Relaxed structures from a DFT study of a Si vacancy near the interface of pseudomorphic Si0.75Ge0.25 on Si(001)

They can include metastable forms and reference structures, such as a clean host or a free molecule. Learned potentials proposed many of the starting structures, and made any amorphous part.

A periodic cell (Ge60Si419, charge -1, net moment 1 μB), relaxed in HSE06:
479
Lattice="12.174 12.174 0 -12.174 12.174 0 0 0 32.9198" pbc="T T T"
Si -0.611 1.855 0.691
Ge -1.831 5.475 0.713
Si 1.83 6.683 0.707
Si -6.707 7.926 0.705
Si 5.47 7.927 0.705
Ge -3.054 9.135 0.712
Ge 9.12 9.136 0.713
Ge 0.63 10.308 0.689
Si -7.906 11.565 0.714
Si 4.271 11.566 0.714
Si -4.26 12.774 0.685
Si 7.914 12.774 0.685
Si -0.61 14.029 0.691
Si -9.137 15.205 0.709
Si 3.038 15.205 0.71
Si -5.495 16.463 0.687
Si 6.678 16.463 0.688
Ge -1.83 17.648 0.713
Si 1.83 18.856 0.707
Ge 0.63 22.481 0.689
Ge 0.012 0.026 2.087
Si -1.205 3.633 2.106
Si 2.405 4.849 2.06
Si -6.07 6.11 2.054
Si 6.107 6.111 2.053
Si -2.423 7.31 2.12
Si 1.232 8.478 2.107
Si -7.319 9.738 2.087
Si 4.858 9.74 2.087
Si -3.705 10.98 2.087
Si 8.469 10.981 2.087
Ge 0.013 12.2 2.087
Si -8.516 13.389 2.08
Si 3.661 13.39 2.08
Ge -4.864 14.619 2.083
Ge 7.309 14.619 2.083
Si -1.204 15.806 2.106
Si 2.406 17.022 2.06
Si -2.422 19.484 2.12
Si 1.232 20.65 2.109
Ge 4.249 5.497 3.438
Si -4.265 6.71 3.437
Ge 4.247 17.669 3.441
Si -4.262 18.886 3.438
Si -3.01 3.03 3.479
Si 0.602 4.274 3.461
Si -0.592 7.893 3.476
Si -9.135 9.134 3.469
Si 3.04 9.138 3.466
Si -5.506 10.352 3.461
Si 6.669 10.356 3.463
Ge -1.87 11.569 3.498
Ge 10.304 11.57 3.499
Si -10.31 12.783 3.469
Si 1.866 12.785 3.468
Si -6.706 13.97 3.462
Si 5.469 13.971 3.465
Si -3.009 15.205 3.479
Si 0.603 16.449 3.462
Si -0.592 20.067 3.478
Si 3.61 7.322 4.841
Si -4.881 8.515 4.79
Si 7.296 8.519 4.79
Si -1.2 9.708 4.828
Si -9.708 10.973 4.826
Si 2.469 10.976 4.826
Si -6.086 12.175 4.84
Si 6.088 12.18 4.844
Si 3.609 19.491 4.846
Si -1.2 21.882 4.829
Ge 1.207 2.433 4.873
Ge -3.643 4.88 4.857
Si 0.004 6.077 4.858
Si -2.454 13.419 4.897
Si 9.718 13.42 4.899
Ge 1.211 14.609 4.874
Ge -7.305 15.799 4.88
Ge 4.868 15.799 4.884
Ge -3.639 17.055 4.857
Si 0.006 18.25 4.86
Si 1.821 6.683 6.225
Ge -6.694 7.879 6.211
Ge 5.48 7.887 6.206
Ge -3.039 9.077 6.203
Ge 0.619 10.371 6.224
Si -7.913 11.615 6.202
Si 4.26 11.622 6.206
Si -4.288 12.814 6.224
Si 7.886 12.818 6.231
Si 1.821 18.854 6.233
Ge -3.038 21.255 6.207
Ge 0.619 22.54 6.228
Si -0.643 1.823 6.28
Si 3.028 3.048 6.289
Si -1.791 5.464 6.256
Si -0.64 14 6.277
Si 3.028 15.224 6.296
Si -5.465 16.427 6.266
Si 6.708 16.425 6.273
Si -1.788 17.641 6.259
Si -1.218 3.651 7.644
Si 2.427 4.88 7.623
Si -2.453 7.246 7.623
Si 1.205 8.5 7.583
Ge -7.294 9.783 7.602
Ge 4.883 9.791 7.602
Ge -3.631 10.974 7.615
Ge 8.543 10.978 7.622
Si -0.001 12.203 7.65
Si -8.519 13.396 7.621
Si 3.652 13.401 7.633
Si -4.871 14.612 7.621
Si 7.303 14.614 7.633
Si -1.215 15.825 7.645
Si 2.427 17.052 7.637
Si -6.093 18.228 7.626
Si 6.082 18.223 7.638
Si -2.449 19.426 7.626
Si 1.206 20.67 7.591
Si -0.003 0.023 7.652
Si 0.612 4.267 9.002
Si 4.262 5.443 8.986
Si -4.265 6.642 8.988
Ge -0.621 7.917 9.008
Ge 3.002 9.15 8.999
Si -5.461 10.349 8.999
Si 6.713 10.357 9.009
Si -1.798 11.577 9.032
Si 10.377 11.571 9.042
Si -10.342 12.801 8.992
Si 1.826 12.81 9.005
Si -6.698 14.027 8.979
Si 5.475 14.03 8.994
Si -3.048 15.202 8.998
Si 9.128 15.202 9.009
Si 0.61 16.442 9.014
Si 4.262 17.617 9.003
Si -4.269 18.824 8.976
Ge -0.62 20.094 9.021
Ge 3.003 21.319 9.01
Si -3.693 17.015 10.348
Si 1.257 2.454 10.353
Si -3.678 4.84 10.374
Si 0.031 6.077 10.387
Ge 3.659 7.274 10.399
Ge -4.857 8.501 10.385
Ge 7.315 8.503 10.384
Si -1.222 9.763 10.421
Si -9.796 10.989 10.384
Si 2.372 10.989 10.382
Ge -6.057 12.193 10.369
Ge 6.118 12.201 10.39
Si -2.453 13.384 10.374
Si 9.738 13.386 10.383
Si 1.239 14.63 10.38
Si -7.309 15.818 10.377
Si 4.865 15.819 10.4
Si 0.019 18.249 10.401
Ge 3.657 19.443 10.422
Si -1.221 21.937 10.443
Si 3.044 3.046 11.75
Si -5.482 16.422 11.742
Ge -1.869 17.678 11.745
Ge -0.57 1.798 11.754
Ge -1.835 5.504 11.757
Si 1.819 6.672 11.788
Si -6.675 7.877 11.808
Si 5.494 7.863 11.794
Si 9.13 9.149 11.805
Si -3.038 9.164 11.791
Si 0.607 10.34 11.781
Ge -7.948 11.592 11.765
Ge 4.219 11.572 11.774
Si -4.239 12.806 11.789
Si 7.957 12.801 11.801
Ge -0.607 13.975 11.768
Si 3.037 15.23 11.775
Si 6.692 16.43 11.768
Si 1.803 18.848 11.806
Si 0.615 22.528 11.795
Si 2.495 4.873 13.133
Si 1.25 8.517 13.127
Si -4.928 14.604 13.127
Si 7.34 14.629 13.141
Si -6.118 18.21 13.146
Si 1.23 20.697 13.142
Ge -1.172 3.657 13.205
Si -2.473 7.341 13.151
Ge -7.296 9.724 13.189
Ge 4.883 9.7 13.19
Si -3.659 10.978 13.157
Si 8.54 10.974 13.172
Si 0.002 12.131 13.174
Si -12.127 12.159 13.194
Si -8.493 13.443 13.154
Si 3.611 13.413 13.158
Ge -1.272 15.833 13.209
Si 2.427 17.037 13.166
Si 6.091 18.237 13.169
Si -2.511 19.486 13.171
Si -3.055 3.084 14.547
Si 0.726 4.262 14.532
Si 4.327 5.282 14.547
Si -4.275 6.721 14.535
Ge -0.61 7.944 14.52
Si -1.836 11.56 14.526
Si 10.378 11.568 14.526
Si 1.83 12.729 14.525
Si -10.277 12.789 14.524
Ge 5.486 14.004 14.533
Si -3.174 15.237 14.543
Si 0.615 16.422 14.533
Si 4.251 17.652 14.534
Si -4.33 18.832 14.54
Ge -0.643 20.109 14.519
Si 3.04 9.051 14.564
Si 6.739 10.35 14.56
Si -5.468 10.422 14.565
Ge -6.805 14.334 14.627
Si 3.014 21.288 14.562
Si -3.653 4.903 15.91
Ge 0.052 6.069 15.933
Si 3.698 7.183 15.866
Si 7.298 8.502 15.909
Si -4.886 8.556 15.897
Si -1.231 9.774 15.926
Si 2.452 10.915 15.898
Si -9.726 10.964 15.907
Si 6.124 12.158 15.928
Si -6.139 12.287 15.863
Ge -2.495 13.399 15.915
Ge 9.828 13.434 15.923
Ge 1.218 14.579 15.922
Si 4.871 15.856 15.925
Si -3.982 16.953 15.942
Ge -0.097 18.207 15.944
Si 3.617 19.461 15.911
Si -1.229 21.947 15.93
Ge 1.555 2.523 15.955
Si -0.432 1.89 17.294
Si -1.828 5.469 17.29
Si 1.906 6.69 17.308
Si -6.713 7.922 17.26
Si 5.465 7.885 17.264
Si -3.057 9.134 17.275
Si 9.12 9.122 17.272
Si 0.615 10.356 17.274
Si -7.897 11.591 17.263
Si 4.273 11.552 17.268
Si -4.346 12.775 17.299
Si 7.944 12.788 17.297
Si -0.642 13.998 17.31
Si 3.07 15.224 17.297
Si -8.579 15.402 17.331
Si -5.981 16.278 17.313
Si 6.703 16.454 17.275
Si -2.041 17.576 17.276
Si 1.797 18.855 17.299
Si 0.617 22.54 17.269
Si -1.182 3.659 18.649
Si -6.09 6.102 18.633
Si -2.431 7.308 18.635
Si 1.238 8.525 18.632
Si 4.869 9.722 18.627
Si -7.309 9.753 18.625
Si 8.527 10.949 18.643
Si -3.678 10.956 18.64
Si -12.139 12.193 18.642
Si -0.006 12.171 18.646
Si -8.451 13.427 18.648
Si 3.665 13.382 18.636
Si 7.315 14.619 18.636
Si -2.47 19.458 18.631
Si 1.21 20.704 18.634
Si 2.522 4.872 18.67
Si 6.031 6.057 18.653
Si -4.948 14.605 18.656
Si -1.271 15.823 18.65
Si 2.426 17.04 18.654
Si -3.024 3.039 19.995
Si 0.652 4.264 19.994
Si -4.259 6.698 19.997
Si -0.596 7.914 19.989
Si -9.132 9.139 19.991
Si 3.047 9.143 20.009
Si -5.488 10.335 20.01
Si 6.692 10.34 19.994
Si -1.841 11.56 19.996
Si 10.363 11.572 19.988
Si -10.312 12.814 19.986
Si 1.826 12.79 19.996
Si 5.488 14 19.998
Si -3.094 15.214 20
Si 0.58 16.44 19.992
Si 4.261 17.658 20.001
Si -4.29 18.851 19.992
Si -0.624 20.075 19.98
Si 4.258 5.527 20.089
Si -6.682 13.957 20.084
Si -9.725 10.972 21.349
Si -1.218 21.91 21.344
Si 1.229 2.44 21.366
Si -3.643 4.867 21.352
Si 0.022 6.091 21.352
Si 3.643 7.346 21.416
Si -4.87 8.514 21.367
Si 7.292 8.513 21.356
Si -1.219 9.736 21.355
Si 2.435 10.969 21.364
Si -6.076 12.137 21.414
Si 6.09 12.17 21.357
Si -2.458 13.387 21.356
Si 9.744 13.387 21.359
Si 1.204 14.615 21.352
Si -7.302 15.827 21.39
Si 4.871 15.828 21.356
Si -3.667 17.042 21.367
Si -0.007 18.265 21.358
Si 3.65 19.487 21.357
Si -0.603 1.826 22.718
Si 3.043 3.047 22.74
Si -1.813 5.477 22.71
Si 1.816 6.711 22.747
Si -6.698 7.909 22.725
Si 5.483 7.932 22.749
Si -3.04 9.126 22.724
Si 9.127 9.128 22.709
Si 0.604 10.353 22.72
Si -7.918 11.552 22.745
Si 4.262 11.574 22.723
Si -4.251 12.767 22.749
Si 7.917 12.778 22.718
Si -0.623 14.002 22.712
Si 3.036 15.224 22.711
Si -5.479 16.434 22.744
Si 6.702 16.432 22.715
Si -1.833 17.653 22.718
Si 1.823 18.875 22.715
Si 0.612 22.526 22.703
Si -1.214 3.653 24.079
Si 2.431 4.876 24.094
Si 6.087 6.092 24.096
Si -2.429 7.298 24.079
Si 1.206 8.535 24.097
Si -7.307 9.727 24.096
Si 4.872 9.757 24.097
Si -3.642 10.945 24.101
Si 8.523 10.953 24.079
Si -12.173 12.172 24.076
Si -0.007 12.179 24.079
Si -8.524 13.389 24.093
Si 3.648 13.4 24.077
Si -4.867 14.603 24.095
Si 7.306 14.605 24.077
Si -1.222 15.827 24.079
Si 2.432 17.048 24.076
Si 6.089 18.255 24.079
Si -2.437 19.481 24.078
Si 1.217 20.702 24.074
Si -3.042 3.042 25.439
Si 0.605 4.263 25.449
Si -4.257 6.691 25.439
Si 3.041 9.139 25.448
Si 10.349 11.565 25.44
Si -10.352 12.782 25.446
Si 1.822 12.789 25.438
Si 5.477 14.003 25.438
Si -3.041 15.216 25.45
Si 0.607 16.438 25.439
Si 4.26 17.65 25.439
Si -4.257 18.873 25.448
Si -0.61 20.091 25.437
Si 3.038 21.3 25.448
Si 4.259 5.482 25.451
Si -0.615 7.917 25.453
Si -5.478 10.342 25.45
Si 6.7 10.356 25.451
Si -1.82 11.564 25.456
Si -6.696 13.997 25.45
Si 1.215 2.436 26.807
Si -3.654 4.864 26.803
Si -0.004 6.089 26.811
Si 3.65 7.31 26.805
Si -4.866 8.515 26.805
Si 7.307 8.525 26.807
Si -1.217 9.74 26.817
Si -9.74 10.956 26.805
Si 2.433 10.966 26.804
Si -6.089 12.17 26.809
Si 6.086 12.181 26.806
Si -2.433 13.392 26.813
Si 9.74 13.392 26.804
Si 1.216 14.614 26.803
Si -7.305 15.826 26.806
Si 4.869 15.826 26.8
Si -3.653 17.042 26.808
Si -0.002 18.264 26.801
Si 3.649 19.473 26.802
Si -1.217 21.914 26.803
Si -0.609 1.829 28.169
Si 3.044 3.045 28.167
Si -1.831 5.474 28.167
Si 1.826 6.7 28.167
Si -6.696 7.907 28.159
Si 5.479 7.913 28.161
Si -3.046 9.132 28.172
Si 9.132 9.135 28.167
Si 0.613 10.35 28.169
Si -7.916 11.565 28.169
Si 4.259 11.57 28.167
Si -4.265 12.782 28.169
Si 7.911 12.787 28.166
Si -0.605 14.005 28.171
Si 3.045 15.219 28.163
Si -5.481 16.433 28.168
Si 6.692 16.432 28.164
Si -1.827 17.65 28.165
Si 1.825 18.869 28.163
Si 0.609 22.522 28.165
Si -1.219 3.653 29.535
Si 2.437 4.873 29.525
Si 6.078 6.085 29.524
Si -2.442 7.3 29.524
Si 1.223 8.526 29.529
Si -7.302 9.733 29.518
Si 4.872 9.738 29.518
Si -3.655 10.96 29.532
Si 8.521 10.962 29.528
Si -12.17 12.175 29.525
Si 0.006 12.177 29.527
Si -8.522 13.394 29.53
Si 3.652 13.397 29.529
Si -4.876 14.606 29.531
Si 7.299 14.608 29.53
Si -1.217 15.829 29.535
Si 2.435 17.046 29.524
Si 6.078 18.256 29.523
Si -2.44 19.476 29.522
Si 1.22 20.697 29.524
Si 0.616 4.265 30.888
Si 4.256 5.48 30.896
Si -4.274 6.696 30.881
Si -0.61 7.908 30.875
Si -9.121 9.124 30.885
Si 3.056 9.126 30.887
Si -5.486 10.349 30.887
Si 6.691 10.351 30.884
Si -1.823 11.574 30.883
Si 10.351 11.575 30.883
Si -10.347 12.783 30.891
Si 1.829 12.784 30.892
Si -6.701 14.001 30.9
Si 5.474 14.002 30.898
Si -3.05 15.214 30.889
Si 9.123 15.214 30.891
Si 0.616 16.438 30.889
Si 4.255 17.653 30.894
Si -4.272 18.871 30.88
Si -0.61 20.082 30.875
Si -3.681 4.867 32.236
Si 0.02 6.098 32.243
Si -4.902 8.515 32.239
Si 7.274 8.516 32.238
Si -1.221 9.735 32.217
Si -9.7 10.96 32.236
Si 2.476 10.961 32.238
Si -3.68 17.041 32.234
Si 0.02 18.271 32.243
Si -1.221 21.909 32.217
Si 1.22 2.438 32.252
Si 3.651 7.304 32.265
Si -6.09 12.171 32.257
Si 6.086 12.172 32.255
Si -2.432 13.393 32.257
Si 9.742 13.393 32.257
Si 1.22 14.611 32.253
Si -7.318 15.828 32.262
Si 4.856 15.828 32.261
Si 3.649 19.477 32.263

A periodic cell (Ge60Si419, charge -2), relaxed in HSE06:
479
Lattice="12.174 12.174 0 -12.174 12.174 0 0 0 32.9198" pbc="T T T"
Si -0.612 1.853 0.694
Ge -1.832 5.472 0.717
Si 1.829 6.682 0.709
Si -6.707 7.926 0.705
Si 5.468 7.927 0.706
Ge -3.055 9.135 0.713
Ge 9.119 9.135 0.713
Ge 0.629 10.307 0.69
Si -7.906 11.565 0.714
Si 4.268 11.565 0.716
Si -4.261 12.774 0.684
Si 7.913 12.772 0.687
Si -0.612 14.028 0.691
Si -9.138 15.204 0.71
Si 3.036 15.205 0.71
Si -5.496 16.463 0.686
Si 6.678 16.461 0.688
Ge -1.832 17.649 0.713
Si 1.828 18.857 0.708
Ge 0.629 22.48 0.69
Ge 0.007 0.021 2.092
Si -1.211 3.627 2.112
Si 2.4 4.846 2.063
Si -6.073 6.108 2.055
Si 6.101 6.108 2.055
Si -2.427 7.308 2.123
Si 1.227 8.476 2.111
Si -7.323 9.737 2.088
Si 4.85 9.737 2.091
Si -3.709 10.979 2.089
Si 8.464 10.977 2.091
Ge 0.007 12.198 2.09
Si -8.52 13.387 2.082
Si 3.653 13.387 2.084
Ge -4.87 14.616 2.083
Ge 7.304 14.615 2.086
Si -1.211 15.804 2.107
Si 2.398 17.021 2.062
Si -2.428 19.481 2.123
Si 1.225 20.648 2.112
Ge 4.243 5.494 3.443
Si -4.269 6.708 3.44
Ge 4.241 17.668 3.442
Si -4.27 18.881 3.442
Si -3.018 3.021 3.487
Si 0.597 4.271 3.467
Si -0.597 7.891 3.482
Si 3.032 9.135 3.474
Si 6.662 10.349 3.468
Si -5.512 10.352 3.465
Ge -1.876 11.568 3.504
Ge 10.297 11.562 3.507
Si -10.315 12.781 3.474
Si 1.857 12.784 3.476
Si -6.712 13.968 3.466
Si 5.462 13.966 3.468
Si -3.018 15.201 3.483
Si 0.593 16.446 3.466
Si -0.6 20.062 3.485
Si 3.033 21.308 3.47
Si 3.601 7.316 4.849
Si -4.889 8.514 4.793
Si 7.284 8.51 4.798
Si -1.208 9.705 4.836
Si -9.717 10.97 4.832
Si 2.455 10.973 4.836
Si -6.097 12.174 4.847
Si 6.076 12.172 4.849
Si 3.598 19.49 4.847
Si -1.213 21.873 4.842
Ge 1.198 2.429 4.881
Ge -3.65 4.875 4.861
Si -0.003 6.073 4.864
Si -2.468 13.417 4.905
Si 9.705 13.408 4.911
Ge 1.193 14.606 4.883
Ge -7.316 15.795 4.888
Ge 4.857 15.796 4.885
Ge -3.654 17.048 4.864
Si -0.011 18.244 4.869
Si 1.813 6.677 6.235
Ge -6.706 7.881 6.212
Ge 5.469 7.876 6.219
Ge -3.049 9.076 6.21
Ge 0.605 10.369 6.242
Si -7.925 11.614 6.211
Si 4.25 11.613 6.215
Si -4.302 12.815 6.236
Si 7.871 12.799 6.245
Si 1.808 18.849 6.234
Ge -3.054 21.239 6.222
Ge 0.608 22.536 6.236
Si -0.654 1.817 6.287
Si 3.018 3.044 6.3
Si -1.799 5.458 6.262
Si -0.66 14 6.292
Si 3.016 15.22 6.298
Si -5.479 16.421 6.279
Si 6.697 16.42 6.273
Si -1.808 17.63 6.272
Si 2.416 4.873 7.639
Si -2.464 7.242 7.626
Si 1.198 8.493 7.594
Ge -7.306 9.782 7.612
Ge 4.868 9.781 7.615
Ge -3.647 10.972 7.625
Ge 8.516 10.953 7.644
Si -8.532 13.393 7.637
Si 3.638 13.396 7.635
Si -4.891 14.608 7.641
Si 7.289 14.607 7.632
Si 2.409 17.046 7.639
Si -6.113 18.216 7.646
Si 6.065 18.219 7.633
Si -2.479 19.404 7.647
Si 1.19 20.66 7.595
Si -0.016 0.019 7.663
Si -1.227 3.645 7.653
Si -0.027 12.204 7.669
Si -1.245 15.818 7.669
Si 0.602 4.259 9.018
Si 4.246 5.432 9.013
Si -4.285 6.641 8.981
Ge -0.632 7.911 9.012
Ge 2.995 9.136 9.019
Si 6.688 10.321 9.044
Si -5.475 10.353 9.014
Si 10.359 11.56 9.045
Si -10.357 12.799 9.009
Si 1.812 12.805 9.009
Si -6.717 14.026 9.004
Si 5.462 14.021 8.993
Si -3.083 15.201 9.035
Si 9.112 15.196 9.008
Si 0.592 16.435 9.021
Si 4.246 17.61 9.001
Si -4.298 18.801 9.014
Ge -0.64 20.078 9.02
Ge 2.987 21.31 9.012
Si -1.83 11.585 9.058
Si 1.249 2.451 10.382
Si -3.704 4.839 10.362
Si 0.014 6.074 10.397
Ge 3.642 7.26 10.431
Ge -4.871 8.496 10.386
Ge 7.265 8.456 10.444
Si -1.235 9.76 10.421
Si -9.816 10.976 10.388
Si 2.36 10.985 10.386
Ge -6.074 12.192 10.395
Ge 6.105 12.193 10.391
Si -2.499 13.387 10.421
Si 9.721 13.379 10.381
Si 1.223 14.624 10.384
Si -7.335 15.809 10.416
Si 4.848 15.811 10.397
Si -3.744 16.998 10.412
Si -0.002 18.239 10.409
Ge 3.642 19.433 10.422
Si -1.248 21.917 10.437
Ge -1.868 5.504 11.742
Ge -0.595 1.789 11.758
Si 3.028 3.046 11.803
Si 1.795 6.665 11.808
Si -6.689 7.866 11.807
Si 9.108 9.136 11.812
Si -3.048 9.159 11.789
Si 0.592 10.341 11.782
Ge -7.972 11.577 11.774
Ge 4.21 11.568 11.774
Si 7.942 12.793 11.801
Ge -0.623 13.973 11.776
Si 3.023 15.223 11.775
Si -5.545 16.407 11.835
Si 6.675 16.422 11.763
Ge -1.89 17.673 11.762
Si 1.787 18.839 11.809
Si 0.586 22.505 11.783
Si 5.451 7.79 11.892
Si -4.292 12.826 11.862
Si -2.483 7.337 13.149
Si 1.231 8.525 13.132
Si 7.317 14.621 13.137
Si 1.214 20.688 13.142
Ge -1.226 3.658 13.185
Si 2.436 4.877 13.18
Ge -7.307 9.706 13.191
Ge 4.867 9.701 13.199
Si -3.662 10.966 13.162
Si 8.519 10.964 13.172
Si -0.007 12.131 13.178
Si -8.55 13.4 13.18
Si 3.599 13.408 13.159
Ge -1.285 15.825 13.22
Si 2.418 17.031 13.167
Si 6.083 18.228 13.168
Si -2.537 19.481 13.184
Si 0.008 24.301 13.174
Si 5.953 5.951 13.32
Si -5.009 14.61 13.257
Si 0.649 4.224 14.523
Si -4.274 6.694 14.534
Ge -0.622 7.937 14.523
Si -1.84 11.557 14.531
Si 10.352 11.555 14.521
Si 1.815 12.747 14.529
Si -10.357 12.773 14.517
Ge 5.471 13.999 14.533
Si 9.092 15.24 14.542
Si 0.607 16.427 14.539
Si 4.245 17.647 14.534
Ge -0.657 20.106 14.524
Si 3.01 9.108 14.563
Si -5.448 10.35 14.559
Si 6.724 10.347 14.565
Si -3.174 15.242 14.577
Si -4.345 18.825 14.571
Si 3.001 21.283 14.563
Si 4.128 5.268 14.786
Ge -6.9 14.131 14.776
Ge 1.559 2.525 15.935
Si -3.649 4.886 15.909
Ge 0.052 6.062 15.926
Si 3.64 7.291 15.898
Si -4.868 8.514 15.903
Si 7.296 8.51 15.921
Si -1.232 9.772 15.927
Si 2.436 10.948 15.908
Si -9.729 10.967 15.896
Si -6.105 12.151 15.897
Si 6.114 12.158 15.931
Ge -2.486 13.394 15.927
Ge 9.814 13.424 15.915
Ge 1.218 14.592 15.928
Si 4.872 15.855 15.926
Si 3.63 19.463 15.909
Si -1.229 21.949 15.932
Si -3.879 16.99 15.98
Ge -0.061 18.224 15.951
Si -8.192 15.595 16.699
Si -0.433 1.889 17.244
Si -1.823 5.467 17.284
Si 1.883 6.721 17.326
Si -6.704 7.916 17.263
Si 5.467 7.9 17.276
Si -3.049 9.129 17.28
Si 9.126 9.129 17.277
Si 0.608 10.368 17.279
Si -7.903 11.573 17.276
Si 4.27 11.559 17.273
Si -4.329 12.77 17.312
Si 7.938 12.786 17.291
Si -0.635 14.006 17.32
Si 3.074 15.229 17.302
Si -5.8 16.344 17.334
Si 6.707 16.45 17.275
Si -1.971 17.602 17.298
Si 1.823 18.866 17.305
Si 0.623 22.546 17.264
Si 2.67 4.81 18.441
Si -8.377 13.598 18.407
Si -1.144 3.655 18.623
Si -6.08 6.1 18.634
Si -2.42 7.305 18.633
Si 1.226 8.546 18.643
Si -7.305 9.743 18.628
Si 4.881 9.736 18.636
Si -3.661 10.953 18.647
Si 8.544 10.961 18.644
Si -12.108 12.221 18.616
Si 3.676 13.391 18.641
Si 7.333 14.622 18.633
Si -2.438 19.479 18.644
Si 1.228 20.717 18.633
Si 0 12.181 18.654
Si -4.879 14.626 18.666
Si -1.237 15.833 18.665
Si 2.445 17.048 18.659
Si -6.074 18.264 18.666
Si 0.773 4.265 19.861
Si -10.21 12.89 19.851
Si -2.991 3.049 19.977
Si 4.272 5.513 20.01
Si -4.248 6.702 19.994
Si -0.591 7.917 19.995
Si -9.118 9.146 19.994
Si 3.054 9.146 20.007
Si -5.482 10.34 20.005
Si 6.71 10.354 19.998
Si -1.827 11.559 20.006
Si 10.397 11.59 19.971
Si 1.839 12.793 20.001
Si -6.685 13.98 20.002
Si 5.505 14.009 19.998
Si -3.046 15.212 20.017
Si 0.608 16.446 20.003
Si 4.276 17.665 20.006
Si -4.252 18.887 20.011
Si -0.597 20.093 19.986
Si 1.274 2.455 21.288
Si -3.62 4.869 21.34
Si 0.08 6.061 21.283
Si -9.694 11.035 21.279
Si 9.767 13.397 21.345
Si -7.284 15.834 21.34
Si -1.193 21.932 21.339
Si 3.665 7.323 21.373
Si -4.86 8.521 21.362
Si 7.32 8.536 21.369
Si -1.208 9.736 21.362
Si 2.449 10.97 21.364
Si -6.074 12.171 21.368
Si 6.107 12.181 21.359
Si -2.428 13.388 21.37
Si 1.225 14.619 21.36
Si 4.889 15.834 21.358
Si -3.645 17.052 21.364
Si 0.01 18.275 21.36
Si 3.66 19.494 21.36
Si -0.558 1.844 22.67
Si -1.766 5.474 22.667
Si 1.839 6.706 22.715
Si -6.685 7.916 22.722
Si 5.492 7.929 22.727
Si -3.032 9.13 22.722
Si 0.618 10.355 22.72
Si -7.902 11.571 22.713
Si 4.277 11.578 22.722
Si -4.25 12.776 22.728
Si 7.939 12.789 22.711
Si -0.599 14.002 22.723
Si -9.109 15.23 22.699
Si 3.056 15.229 22.716
Si -5.472 16.438 22.719
Si 6.725 16.439 22.709
Si -1.817 17.661 22.719
Si 1.837 18.883 22.718
Si -3.019 21.324 22.712
Si 0.652 22.566 22.664
Si -1.186 3.654 24.05
Si -12.15 12.193 24.05
Si 2.45 4.875 24.069
Si -6.069 6.087 24.073
Si -2.4 7.291 24.052
Si 1.225 8.527 24.079
Si -7.297 9.746 24.076
Si 4.884 9.752 24.085
Si -3.639 10.955 24.088
Si 8.541 10.968 24.08
Si 0.01 12.179 24.084
Si -8.51 13.403 24.067
Si 3.664 13.403 24.079
Si -4.858 14.612 24.078
Si 7.324 14.612 24.073
Si -1.207 15.833 24.08
Si 2.446 17.054 24.078
Si -6.074 18.268 24.078
Si -2.42 19.492 24.074
Si 1.237 20.731 24.05
Si -3.016 3.048 25.422
Si 0.625 4.268 25.431
Si 4.272 5.484 25.435
Si -4.233 6.691 25.423
Si -0.599 7.917 25.439
Si -9.121 9.139 25.435
Si 3.054 9.138 25.438
Si -5.471 10.349 25.44
Si 6.712 10.358 25.441
Si -1.815 11.569 25.448
Si 10.374 11.582 25.426
Si -10.334 12.794 25.429
Si 1.837 12.791 25.442
Si -6.687 14.004 25.436
Si 5.494 14.007 25.435
Si -3.034 15.221 25.44
Si 0.62 16.443 25.439
Si 4.276 17.655 25.435
Si -4.246 18.878 25.436
Si -0.589 20.109 25.422
Si 1.228 2.442 26.796
Si -3.638 4.866 26.791
Si 0.009 6.089 26.798
Si 3.66 7.309 26.795
Si -4.853 8.517 26.789
Si 7.317 8.528 26.798
Si -1.209 9.74 26.804
Si -9.73 10.967 26.794
Si 2.444 10.963 26.8
Si -6.082 12.177 26.799
Si 6.096 12.181 26.801
Si -2.427 13.397 26.806
Si 9.756 13.401 26.795
Si 1.226 14.617 26.803
Si -7.296 15.83 26.796
Si 4.88 15.829 26.797
Si -3.645 17.048 26.798
Si 0.011 18.277 26.791
Si 3.66 19.483 26.792
Si -1.204 21.927 26.792
Si -6.683 7.91 28.148
Si -0.596 1.835 28.163
Si -1.819 5.476 28.16
Si 1.835 6.701 28.159
Si 5.487 7.915 28.154
Si -3.038 9.134 28.163
Si 9.142 9.141 28.157
Si 0.619 10.351 28.162
Si -7.908 11.57 28.162
Si 4.268 11.571 28.163
Si -4.259 12.786 28.162
Si 7.923 12.79 28.157
Si -0.599 14.008 28.166
Si -9.121 15.223 28.16
Si 3.055 15.223 28.162
Si -5.474 16.437 28.16
Si 6.706 16.434 28.157
Si -1.818 17.658 28.155
Si 1.837 18.876 28.157
Si 0.621 22.529 28.157
Si -1.212 3.656 29.532
Si 2.441 4.875 29.521
Si 6.083 6.087 29.52
Si -2.436 7.301 29.518
Si 1.226 8.525 29.523
Si -7.295 9.735 29.51
Si 4.878 9.737 29.515
Si -3.65 10.961 29.525
Si 8.527 10.965 29.522
Si -12.164 12.179 29.52
Si 0.009 12.178 29.522
Si -8.518 13.397 29.526
Si 3.657 13.397 29.527
Si -4.872 14.609 29.525
Si 7.306 14.608 29.525
Si -1.212 15.835 29.528
Si 2.442 17.05 29.52
Si 6.085 18.258 29.517
Si -2.434 19.481 29.515
Si 1.227 20.702 29.519
Si 0.62 4.266 30.887
Si 4.26 5.482 30.893
Si -4.269 6.697 30.878
Si -0.607 7.908 30.872
Si -9.114 9.126 30.881
Si 3.058 9.126 30.884
Si -5.481 10.35 30.882
Si 6.696 10.352 30.881
Si -1.82 11.575 30.88
Si 10.356 11.576 30.88
Si -10.342 12.785 30.889
Si 1.832 12.785 30.889
Si -6.697 14.003 30.896
Si 5.479 14.003 30.896
Si -3.046 15.217 30.884
Si 9.129 15.215 30.888
Si 0.62 16.441 30.886
Si 4.261 17.655 30.892
Si -4.268 18.874 30.875
Si -0.606 20.085 30.87
Si -3.68 4.866 32.235
Si 0.019 6.097 32.243
Si -4.901 8.515 32.237
Si 7.274 8.516 32.237
Si -1.221 9.735 32.216
Si -9.698 10.959 32.235
Si 2.475 10.96 32.237
Si -3.68 17.042 32.232
Si 0.02 18.273 32.241
Si -1.221 21.91 32.215
Si 1.219 2.437 32.253
Si 3.65 7.304 32.264
Si -6.089 12.171 32.254
Si 6.086 12.171 32.255
Si -2.432 13.394 32.254
Si 9.743 13.392 32.257
Si 1.22 14.612 32.251
Si -7.319 15.828 32.26
Si 4.856 15.828 32.26
Si 3.65 19.478 32.262
